Relaxed point defects in Be3SeS2 (Pmc21)

Each is one defect in a periodic cell, named by the atoms that it adds and removes. Nearby atoms may have rearranged, and its site needn't be the most stable one. Unless it was free, the lattice is the bulk crystal's, which may come from another functional.

One interstitial H atom (Be48HS32Se16, charge +1), loosely relaxed in r2SCAN:
97
Lattice="-7.0068 0 5.7759 7.0068 0 5.7759 0 18.2099 0" pbc="T T T"
Be 0.013 8.14 0.019
Be 0.021 13.977 0.031
Se 0.025 2.152 2.15
Se 1.779 17.127 2.107
Se -1.73 17.156 2.132
S -1.742 5.191 2.17
S 1.758 5.192 2.172
S 0.012 8.132 2.171
S -1.735 11.075 2.167
S 1.766 11.077 2.166
S 0.018 14.023 2.157
Be 1.796 1.014 2.73
Be -1.734 1.045 2.81
Be 0.02 16.009 2.809
Be -3.495 4.272 2.929
Be 0.008 4.257 2.901
Be 3.508 4.265 2.919
Be -1.74 7.18 2.902
Be 1.762 7.179 2.904
Be -3.489 10.112 2.903
Be 0.015 10.111 2.904
Be 3.517 10.112 2.904
Be -1.732 13.047 2.901
Be 1.77 13.048 2.899
Se 1.932 0.934 4.947
Se -5.26 1.069 5.006
Se -1.776 1.071 5.012
Se 5.232 1.072 5.022
S 0.002 4.254 5.045
Se 3.56 16.021 5.01
Se -3.475 16.066 5.014
Se 0.02 16.063 5.013
H 0.405 1.083 5.106
S -3.5 4.225 5.053
S 3.504 4.233 5.051
S -5.246 7.165 5.059
S -1.745 7.177 5.057
S 1.761 7.17 5.06
S 5.266 7.167 5.059
S -3.491 10.111 5.055
S 0.014 10.109 5.056
S 3.518 10.108 5.056
S -5.236 13.047 5.051
S -1.733 13.044 5.052
S 1.771 13.042 5.052
S 5.284 13.033 5.051
Be -3.547 2.25 5.711
Be 1.815 17.028 5.745
Be -1.732 17.14 5.742
Be -5.231 17.155 5.706
Be 5.28 17.156 5.73
Be 3.56 2.304 5.767
Be -0.262 2.428 5.84
Be -5.255 5.202 5.796
Be -1.769 5.232 5.804
Be 1.769 5.22 5.813
Be 5.269 5.207 5.797
Be -3.498 8.146 5.795
Be 0.01 8.146 5.797
Be 3.516 8.143 5.794
Be -5.24 11.072 5.789
Be -1.737 11.07 5.79
Be 1.766 11.068 5.789
Be 5.275 11.063 5.79
Be 3.535 13.945 5.811
Be -3.484 13.973 5.805
Be 0.018 13.965 5.809
Se -3.481 2.173 7.898
Se 0.012 2.167 7.934
Se 3.517 2.174 7.926
S -1.745 5.196 7.95
S -3.494 8.133 7.946
S 0.012 8.133 7.947
S 3.515 8.133 7.945
S -1.735 11.074 7.942
S 1.767 11.077 7.942
S -3.482 14.017 7.929
S 0.019 14.024 7.933
S 3.524 14.021 7.934
Se 1.775 17.144 7.906
Se -1.727 17.156 7.911
S 1.759 5.195 7.952
Be -1.75 1.041 8.611
Be 1.78 1.032 8.597
Be -3.475 15.999 8.583
Be 0.019 16.008 8.598
Be 3.533 16.007 8.595
Be 0.008 4.276 8.715
Be -1.742 7.184 8.683
Be 1.763 7.183 8.683
Be 0.016 10.111 8.68
Be -1.731 13.044 8.676
Be 1.77 13.049 8.677
S 0.004 4.21 10.835
S 0.017 10.105 10.831
Se 0.021 16.07 10.791
Be 0.001 2.219 11.49

One interstitial H atom (Be48HS32Se16, charge -1), loosely relaxed in r2SCAN:
97
Lattice="-7.0068 0 5.7759 7.0068 0 5.7759 0 18.2099 0" pbc="T T T"
Be -0.029 13.992 0.034
Se -0.004 2.15 2.134
Se -1.757 17.154 2.14
Se 1.746 17.159 2.131
S -1.755 5.168 2.165
S 1.75 5.173 2.164
S -0.006 8.109 2.165
S -1.745 11.061 2.158
S 0.008 14.026 2.163
S 1.738 11.066 2.254
Be -1.754 1.041 2.844
Be 1.746 1.039 2.839
Be -0.002 16.022 2.826
Be -3.507 4.226 2.918
Be -0.001 4.228 2.917
Be 3.499 4.227 2.917
Be -1.75 7.148 2.897
Be 1.749 7.156 2.892
Be -3.495 10.094 2.881
Be -0.008 10.087 2.911
Be 3.511 10.108 2.928
Be -1.744 13.046 2.89
Be 1.76 13.053 2.963
Se -5.261 1.069 5.023
Se -1.753 1.075 5.022
Se 1.748 1.065 5.022
Se 5.25 1.073 5.022
S -3.508 4.191 5.047
S 0.001 4.189 5.047
S 3.499 4.187 5.047
S -3.436 10.041 5.008
S -1.693 13.012 5.016
S -5.352 13.092 4.97
Se -3.5 16.044 5.044
Se -0.009 16.078 5.024
Se 3.498 16.081 5.04
S -5.261 7.139 5.052
S -1.748 7.127 5.055
S 1.753 7.133 5.051
S 5.246 7.126 5.051
S 0.028 10.067 5.066
S 3.503 10.086 5.071
S 1.748 13.043 5.098
S 5.238 13.035 5.072
Be -3.508 2.191 5.705
Be -0.004 2.192 5.709
Be 3.498 2.191 5.71
Be -5.219 17.149 5.712
Be -1.795 17.16 5.713
Be 1.74 17.166 5.739
Be 5.252 17.176 5.738
Be -5.26 5.172 5.783
Be -1.753 5.16 5.786
Be 1.751 5.164 5.786
Be 5.249 5.164 5.785
Be -3.506 8.109 5.781
Be 0.005 8.108 5.795
Be 3.506 8.113 5.783
Be 6.991 8.155 5.766
Be -1.722 11.045 5.78
Be 5.292 11.03 5.771
Be 1.759 11.052 5.809
Be -0.011 13.992 5.811
Be 3.503 13.985 5.827
Be -4.723 11.394 6.001
Be -3.539 13.442 5.994
H -3.596 12.113 6.489
Se -3.508 2.149 7.908
Se 3.499 2.147 7.909
Se -0.002 2.15 7.91
S -1.756 5.169 7.94
S 1.749 5.169 7.941
S -3.504 8.12 7.941
S -0.002 8.107 7.943
S 3.503 8.104 7.934
S -0.022 14.032 7.93
S 3.505 14.03 7.943
Se -1.756 17.163 7.908
Se 1.746 17.151 7.917
S -1.729 11.056 7.957
S 1.75 11.057 7.95
S -3.512 14.055 8.022
Be -1.755 1.043 8.615
Be 1.747 1.039 8.62
Be 1.736 13.054 8.645
Be -3.508 16.048 8.615
Be -0.012 16.025 8.606
Be -0.004 4.228 8.694
Be -1.754 7.151 8.675
Be 1.747 7.15 8.676
Be -0.012 10.085 8.741
Be -1.766 13.045 8.703
Be 3.5 16.03 8.655
S -0.004 4.192 10.823
S -0.017 10.075 10.832
Se -0.011 16.084 10.803
Be -0.001 2.193 11.484

One interstitial H atom (Be48HS32Se16, atomic moments summing to 0.6 μB), relaxed in r2SCAN:
97
Lattice="-7.0068 0 5.7759 7.0068 0 5.7759 0 18.2099 0" pbc="T T T"
Be 0.004 8.113 0.014
Be -0.016 13.99 0.04
Se 0.004 2.145 2.143
Se 1.751 17.151 2.146
S -1.747 5.168 2.171
S 1.756 5.169 2.171
S 0.003 8.11 2.169
S -1.75 11.063 2.167
S 1.743 11.064 2.184
S 0.004 14.022 2.166
Se -1.752 17.145 2.15
Be 0.002 16.02 2.836
Be -1.749 1.042 2.85
Be 1.755 1.045 2.85
Be -3.499 4.226 2.925
Be 0.005 4.226 2.926
Be 3.508 4.227 2.925
Be -1.748 7.142 2.902
Be 1.756 7.144 2.901
Be -3.501 10.088 2.893
Be -0.008 10.083 2.91
Be 3.506 10.093 2.907
Be -1.747 13.045 2.893
Be 1.751 13.049 2.921
Se -5.248 1.054 5.032
Se -1.752 1.056 5.03
Se 1.757 1.063 5.032
Se 5.26 1.063 5.03
S -3.497 10.077 5.045
S -5.296 13.043 5.028
S -1.721 13.035 5.039
Se -3.499 16.041 5.045
Se 0.007 16.065 5.035
Se 3.504 16.067 5.043
S -3.499 4.186 5.054
S 0.004 4.184 5.055
S 3.509 4.187 5.054
S -5.252 7.136 5.058
S -1.747 7.136 5.058
S 1.757 7.137 5.057
S 5.26 7.139 5.057
S 0.007 10.083 5.059
S 3.507 10.089 5.057
S 1.755 13.036 5.067
S 5.252 13.035 5.065
Be -3.499 2.188 5.719
Be 0.002 2.185 5.72
Be 3.508 2.19 5.72
Be -5.246 17.155 5.739
Be -1.754 17.158 5.739
Be 1.754 17.171 5.746
Be 5.255 17.172 5.745
Be -5.251 5.158 5.793
Be -1.747 5.157 5.793
Be 1.756 5.158 5.792
Be 5.26 5.159 5.793
Be -3.5 8.104 5.79
Be 0.006 8.109 5.791
Be 3.508 8.111 5.789
Be -5.235 11.073 5.797
Be -1.75 11.061 5.789
Be 1.753 11.056 5.791
Be 5.261 11.056 5.79
Be -3.506 13.905 5.84
Be 0.009 13.986 5.815
Be 3.504 13.981 5.817
H -3.583 12.226 6.482
Se -3.499 2.146 7.919
Se 0.006 2.145 7.919
Se 3.507 2.145 7.919
S -1.747 5.169 7.947
S 1.756 5.168 7.946
S -3.5 8.115 7.944
S 0.004 8.111 7.945
S 3.507 8.11 7.942
S 1.754 11.062 7.943
S -0.005 14.023 7.939
S 3.505 14.017 7.942
Se 1.755 17.144 7.927
Se -1.748 17.151 7.921
S -1.742 11.065 7.952
S -3.504 14.043 7.977
Be -1.747 1.046 8.625
Be 1.756 1.042 8.627
Be -3.502 16.047 8.624
Be 0 16.021 8.612
Be 3.505 16.013 8.623
Be 0.005 4.227 8.701
Be -1.748 7.145 8.678
Be 1.756 7.143 8.677
Be 0.008 10.086 8.686
Be -1.752 13.048 8.692
Be 1.746 13.046 8.66
S 0.005 4.185 10.83
S 0.004 10.087 10.836
Se -0.005 16.068 10.811
Be 0.007 2.186 11.496
